Relaxed surfaces of MgGeSb2 (I-42d)

Miller indices refer to the conventional cell with roughly a = 6.4 Å, c = 12.2 Å. A slab's termination, or an adsorbate's site, needn't be the most stable one. Unless it was free, the lattice is the bulk crystal's, which may come from another functional.

A (112) slab (6 Ge, 6 Mg and 12 Sb atoms), relaxed in r2SCAN with the first 8 atoms held:
24
Lattice="7.5923 0 0 0 9.0959 0 0 0 22.5935" pbc="T T F"
Sb 0.986 2.374 10.802
Sb 4.782 8.996 10.802
Sb 4.663 4.647 10.961
Sb 0.867 6.722 10.961
Mg 2.144 0 11.792
Mg 5.94 2.274 11.792
Ge 2.144 4.548 11.792
Ge 5.94 6.822 11.792
Sb 0.018 1.509 6.693
Sb 3.675 3.285 6.972
Ge 5.201 1.342 7.662
Mg 1.298 8.397 7.945
Sb 0.342 5.73 8.235
Sb 4.086 8.132 8.176
Ge 1.33 3.203 8.3
Mg 5.107 5.386 8.304
Sb 1.669 0.162 14.517
Sb 5.545 1.939 14.509
Sb 2.061 4.368 14.45
Sb 5.9 6.966 14.452
Mg 6.883 4.353 14.747
Mg 3.138 6.929 14.793
Ge 3.102 2.177 15.621
Ge 6.898 9.077 15.81

A (001) slab (12 Ge, 12 Mg and 24 Sb atoms), relaxed in r2SCAN with the first 24 atoms held:
48
Lattice="9.0959 0 0 0 9.0959 0 0 0 31.0383" pbc="T T F"
Sb 4.448 2.174 11.72
Sb 0.1 2.374 11.72
Sb 8.996 6.722 11.72
Sb 4.647 6.921 11.72
Mg 0 0 13.239
Ge 4.548 0 13.239
Ge 0 4.548 13.239
Mg 4.548 4.548 13.239
Sb 6.722 0.1 14.759
Sb 6.921 4.448 14.759
Sb 2.174 4.647 14.759
Sb 2.374 8.996 14.759
Mg 2.274 2.274 16.279
Ge 6.822 2.274 16.279
Ge 2.274 6.822 16.279
Mg 6.822 6.822 16.279
Sb 8.996 2.174 17.799
Sb 4.647 2.374 17.799
Sb 4.448 6.722 17.799
Sb 0.1 6.921 17.799
Ge 0 0 19.319
Mg 4.548 0 19.319
Mg 0 4.548 19.319
Ge 4.548 4.548 19.319
Ge 9.092 0.4 6.869
Mg 4.616 0.717 7.876
Mg 0.178 2.902 7.879
Ge 4.839 3.394 8.059
Sb 6.973 4.724 8.475
Sb 2.024 0.077 8.568
Sb 7.112 8.999 8.627
Sb 2.52 4.402 8.712
Ge 2.274 2.183 10.24
Mg 6.813 2.243 10.177
Mg 2.271 6.848 10.182
Ge 6.843 6.845 10.174
Sb 2.411 4.494 20.838
Sb 6.684 4.603 20.838
Sb 2.132 0.123 20.866
Sb 6.963 8.97 20.865
Mg 6.486 2.199 22.442
Ge 2.389 2.288 22.386
Ge 6.704 6.807 22.388
Mg 2.61 6.895 22.445
Sb 9.072 3.18 23.407
Sb 0.024 5.91 23.402
Sb 4.33 1.424 24.099
Sb 4.762 7.671 24.103

A (101) slab (12 Ge, 12 Mg and 24 Sb atoms), relaxed in r2SCAN with the first 22 atoms held:
48
Lattice="7.5923 0 0 -2.1437 11.6526 0 0 0 31.376" pbc="T T F"
Mg 4.868 1.274 12.135
Mg 0 7.1 12.135
Sb 3.711 3.745 12.845
Sb -1.157 9.572 12.845
Mg 1.072 3.049 13.556
Mg 3.796 8.875 13.556
Sb -0.205 5.421 14.391
Sb 2.52 11.247 14.391
Ge 4.868 4.824 14.977
Ge 0 10.65 14.977
Sb 0.867 1.214 15.688
Sb 3.591 7.04 15.688
Ge 5.94 0.773 16.399
Ge 1.072 6.599 16.399
Sb 4.782 3.089 16.985
Sb -0.086 8.915 16.985
Mg 2.144 2.548 17.82
Mg 4.868 8.374 17.82
Sb 0.986 5.019 18.531
Sb 3.711 10.846 18.531
Mg 5.94 4.323 19.241
Mg 1.072 10.149 19.241
Sb 1.966 7.27 7.403
Mg -0.689 7.815 8.39
Sb 5.266 10.139 8.498
Sb 2.245 4.573 8.614
Mg 4.567 2.442 8.689
Ge -0.374 3.411 9.069
Ge 2.863 9.136 9.219
Sb 1.501 11.525 9.84
Sb 6.201 5.695 10.069
Ge -1.095 11.172 10.645
Ge 3.661 5.421 10.793
Sb -0.041 1.883 11.258
Sb 2.612 7.726 11.417
Sb 4.546 6.697 19.924
Sb 2.157 0.956 20.162
Ge 7.204 0.236 20.634
Ge 2.103 6.145 20.677
Sb 5.921 2.456 21.368
Sb 0.62 8.273 21.54
Ge 5.531 7.805 22.067
Ge 3.472 1.836 22.402
Mg 1.95 10.692 22.423
Sb 2.547 4.466 22.81
Sb 4.785 10.321 22.767
Mg -0.527 4.385 23.089
Sb 4.829 5.991 23.987
